Relaxed structures from a DFT study of HF adsorbed on Mo(321) precovered with 7.2 F per nm²

They can include metastable forms and reference structures, such as a clean host or a free molecule. Learned potentials proposed many of the starting structures, and made any amorphous part.

A slab (F9HMo66), relaxed in rev-vdW-DF2 with the first 30 atoms held:
76
Lattice="9.9571 0 0 -1.9914 11.1768 0 0 0 22.5" pbc="T T F"
Mo 0 0 6
Mo 7.966 1.863 6
Mo 5.974 3.726 6
Mo 3.983 5.588 6
Mo 1.991 7.451 6
Mo 0 9.314 6
Mo 2.987 0.532 6.841
Mo 0.996 2.395 6.841
Mo 8.961 4.258 6.841
Mo 6.97 6.121 6.841
Mo 4.978 7.983 6.841
Mo 2.987 9.846 6.841
Mo 5.974 1.065 7.683
Mo 3.983 2.927 7.683
Mo 1.991 4.79 7.683
Mo 0 6.653 7.683
Mo 7.966 8.516 7.683
Mo 5.974 10.379 7.683
Mo 8.961 1.597 8.525
Mo 6.97 3.46 8.525
Mo 4.978 5.322 8.525
Mo 2.987 7.185 8.525
Mo 0.996 9.048 8.525
Mo -0.996 10.911 8.525
Mo 3.983 0.266 9.366
Mo 1.991 2.129 9.366
Mo 0 3.992 9.366
Mo 7.966 5.854 9.366
Mo 5.974 7.717 9.366
Mo 3.983 9.58 9.366
Mo 6.989 0.809 10.221
Mo 5.009 2.677 10.208
Mo 3.004 4.535 10.214
Mo 1.022 6.393 10.224
Mo -0.976 8.258 10.223
Mo 7 10.122 10.217
Mo 0.043 1.307 11.075
Mo 8.008 3.172 11.059
Mo 6.013 5.042 11.059
Mo 4.025 6.904 11.087
Mo 2.038 8.762 11.077
Mo 0.045 10.624 11.081
Mo 4.985 0.028 11.852
Mo 2.986 1.865 11.879
Mo 0.996 3.754 11.855
Mo 8.961 5.585 11.876
Mo 6.978 7.477 11.87
Mo 4.981 9.322 11.882
Mo 7.935 0.485 12.733
Mo 3.97 4.17 12.729
Mo -0.031 7.898 12.737
Mo 5.948 2.346 12.768
Mo 1.951 6.037 12.779
Mo 7.918 9.777 12.785
Mo 6.948 4.877 13.432
Mo 1.031 1.208 13.485
Mo 8.98 2.952 13.485
Mo 5.002 6.657 13.474
Mo 2.986 8.666 13.501
Mo 1.035 10.368 13.469
Mo -0.007 5.281 14.345
Mo 4.048 1.597 14.364
Mo 1.998 3.393 14.37
Mo 7.969 7.156 14.369
Mo 6.001 9.025 14.367
Mo 3.994 10.886 14.372
F 3.166 6.945 14.726
F -0.833 10.662 14.7
F 5.147 0.786 15.926
F 3.217 2.723 15.907
F 8.791 2.7 15.936
F -0.796 6.39 15.898
F 7.155 8.254 15.915
F 5.2 10.159 15.9
F 0.89 4.231 15.993
H -0.399 3.196 16.248

A slab (F9HMo66), relaxed in rev-vdW-DF2 with the first 30 atoms held:
76
Lattice="9.9571 0 0 -1.9914 11.1768 0 0 0 22.5" pbc="T T F"
Mo 0 0 6
Mo 7.966 1.863 6
Mo 5.974 3.726 6
Mo 3.983 5.588 6
Mo 1.991 7.451 6
Mo 0 9.314 6
Mo 2.987 0.532 6.841
Mo 0.996 2.395 6.841
Mo 8.961 4.258 6.841
Mo 6.97 6.121 6.841
Mo 4.978 7.983 6.841
Mo 2.987 9.846 6.841
Mo 5.974 1.065 7.683
Mo 3.983 2.927 7.683
Mo 1.991 4.79 7.683
Mo 0 6.653 7.683
Mo 7.966 8.516 7.683
Mo 5.974 10.379 7.683
Mo 8.961 1.597 8.525
Mo 6.97 3.46 8.525
Mo 4.978 5.322 8.525
Mo 2.987 7.185 8.525
Mo 0.996 9.048 8.525
Mo -0.996 10.911 8.525
Mo 3.983 0.266 9.366
Mo 1.991 2.129 9.366
Mo 0 3.992 9.366
Mo 7.966 5.854 9.366
Mo 5.974 7.717 9.366
Mo 3.983 9.58 9.366
Mo 6.99 0.81 10.223
Mo 5.009 2.676 10.206
Mo 3.003 4.533 10.213
Mo 1.019 6.395 10.222
Mo -0.977 8.26 10.223
Mo 6.999 10.123 10.217
Mo 0.043 1.308 11.082
Mo 8.011 3.172 11.06
Mo 6.012 5.04 11.057
Mo 4.022 6.903 11.085
Mo 2.034 8.764 11.077
Mo 0.043 10.623 11.082
Mo 4.983 0.027 11.85
Mo 2.986 1.861 11.881
Mo 0.999 3.758 11.857
Mo 8.957 5.587 11.869
Mo 6.975 7.478 11.868
Mo 4.979 9.319 11.88
Mo 7.93 0.48 12.733
Mo 3.966 4.168 12.729
Mo -0.039 7.893 12.742
Mo 5.95 2.349 12.771
Mo 1.947 6.042 12.771
Mo 7.913 9.778 12.788
Mo 6.95 4.879 13.429
Mo 1.026 1.209 13.491
Mo 8.984 2.964 13.484
Mo 4.997 6.656 13.47
Mo 2.978 8.662 13.498
Mo 1.031 10.369 13.471
Mo 4.051 1.596 14.366
Mo 2.021 3.421 14.373
Mo -0.01 5.271 14.37
Mo 7.965 7.147 14.373
Mo 5.997 9.023 14.368
Mo 3.989 10.874 14.369
F 3.145 6.931 14.707
F -0.832 10.66 14.702
H 7.383 2.279 15.44
F 8.249 2.53 15.775
F 5.181 0.804 15.933
F 3.241 2.725 15.903
F 1.165 4.516 15.903
F -0.83 6.376 15.909
F 7.146 8.253 15.914
F 5.199 10.161 15.901

A slab (F9HMo66), relaxed in rev-vdW-DF2 with the first 30 atoms held:
76
Lattice="9.9571 0 0 -1.9914 11.1768 0 0 0 22.5" pbc="T T F"
Mo 0 0 6
Mo 7.966 1.863 6
Mo 5.974 3.726 6
Mo 3.983 5.588 6
Mo 1.991 7.451 6
Mo 0 9.314 6
Mo 2.987 0.532 6.841
Mo 0.996 2.395 6.841
Mo 8.961 4.258 6.841
Mo 6.97 6.121 6.841
Mo 4.978 7.983 6.841
Mo 2.987 9.846 6.841
Mo 5.974 1.065 7.683
Mo 3.983 2.927 7.683
Mo 1.991 4.79 7.683
Mo 0 6.653 7.683
Mo 7.966 8.516 7.683
Mo 5.974 10.379 7.683
Mo 8.961 1.597 8.525
Mo 6.97 3.46 8.525
Mo 4.978 5.322 8.525
Mo 2.987 7.185 8.525
Mo 0.996 9.048 8.525
Mo -0.996 10.911 8.525
Mo 3.983 0.266 9.366
Mo 1.991 2.129 9.366
Mo 0 3.992 9.366
Mo 7.966 5.854 9.366
Mo 5.974 7.717 9.366
Mo 3.983 9.58 9.366
Mo 6.999 0.808 10.218
Mo 4.997 2.67 10.224
Mo 3.016 4.538 10.211
Mo 1.012 6.394 10.212
Mo -0.971 8.257 10.214
Mo 6.988 10.126 10.222
Mo 0.044 1.31 11.088
Mo 8.01 3.162 11.078
Mo 6.017 5.036 11.065
Mo 4.023 6.902 11.059
Mo 2.032 8.764 11.084
Mo 0.046 10.626 11.075
Mo 4.977 0.005 11.888
Mo 2.99 1.891 11.856
Mo 0.992 3.718 11.886
Mo -0.994 5.622 11.856
Mo 6.965 7.457 11.862
Mo 4.98 9.335 11.868
Mo 5.939 2.354 12.742
Mo 1.975 6.025 12.73
Mo 7.929 9.758 12.715
Mo 7.907 0.467 12.792
Mo 3.96 4.209 12.775
Mo -0.046 7.906 12.763
Mo 6.997 4.842 13.445
Mo 1.032 1.047 13.487
Mo 8.976 3.081 13.495
Mo 4.974 6.74 13.451
Mo 3.01 8.509 13.472
Mo 0.992 10.524 13.494
Mo 3.996 1.57 14.373
Mo 2.047 3.451 14.368
Mo 0.02 5.283 14.375
Mo 7.974 7.153 14.365
Mo 5.974 9.011 14.361
Mo 4.002 10.881 14.369
F 9.067 1.335 14.67
F 1.155 8.783 14.696
F 5.205 0.842 15.9
F 3.157 2.644 15.925
F 1.227 4.576 15.905
F -0.822 6.403 15.906
F 7.34 8.467 15.892
F 5.162 10.103 15.913
F -0.992 10.667 16.125
H -1.539 9.893 16.191

A slab (F9HMo66), relaxed in rev-vdW-DF2 with the first 30 atoms held:
76
Lattice="9.9571 0 0 -1.9914 11.1768 0 0 0 22.5" pbc="T T F"
Mo 0 0 6
Mo 7.966 1.863 6
Mo 5.974 3.726 6
Mo 3.983 5.588 6
Mo 1.991 7.451 6
Mo 0 9.314 6
Mo 2.987 0.532 6.841
Mo 0.996 2.395 6.841
Mo 8.961 4.258 6.841
Mo 6.97 6.121 6.841
Mo 4.978 7.983 6.841
Mo 2.987 9.846 6.841
Mo 5.974 1.065 7.683
Mo 3.983 2.927 7.683
Mo 1.991 4.79 7.683
Mo 0 6.653 7.683
Mo 7.966 8.516 7.683
Mo 5.974 10.379 7.683
Mo 8.961 1.597 8.525
Mo 6.97 3.46 8.525
Mo 4.978 5.322 8.525
Mo 2.987 7.185 8.525
Mo 0.996 9.048 8.525
Mo -0.996 10.911 8.525
Mo 3.983 0.266 9.366
Mo 1.991 2.129 9.366
Mo 0 3.992 9.366
Mo 7.966 5.854 9.366
Mo 5.974 7.717 9.366
Mo 3.983 9.58 9.366
Mo 6.989 0.807 10.224
Mo 5.008 2.675 10.211
Mo 3.004 4.531 10.211
Mo 1.021 6.394 10.214
Mo -0.978 8.263 10.222
Mo 6.999 10.122 10.218
Mo 0.044 1.299 11.078
Mo 8.008 3.174 11.065
Mo 6.014 5.039 11.059
Mo 4.024 6.902 11.084
Mo 2.037 8.764 11.074
Mo 0.045 10.623 11.088
Mo 4.982 0.028 11.856
Mo 2.984 1.855 11.886
Mo 0.998 3.759 11.856
Mo 8.957 5.594 11.862
Mo 6.972 7.472 11.868
Mo 4.977 9.319 11.888
Mo 7.931 0.491 12.742
Mo 3.967 4.162 12.73
Mo -0.036 7.895 12.715
Mo 5.951 2.346 12.775
Mo 1.945 6.043 12.763
Mo 7.907 9.78 12.792
Mo 8.988 2.978 13.445
Mo 1.01 1.218 13.495
Mo 6.966 4.877 13.451
Mo 5.001 6.647 13.472
Mo 2.984 8.661 13.494
Mo 1.032 10.36 13.488
Mo 4.038 1.589 14.368
Mo 2.011 3.42 14.375
Mo 0.008 5.29 14.364
Mo 7.965 7.148 14.361
Mo 5.993 9.019 14.369
Mo 3.997 10.884 14.373
F 3.148 6.922 14.698
F -0.889 10.649 14.67
F 5.149 0.782 15.925
F 3.218 2.712 15.905
F 1.169 4.54 15.906
F -0.626 6.604 15.892
F 7.153 8.239 15.913
F 5.206 10.157 15.9
F 0.993 8.806 16.114
H 0.45 8.029 16.187
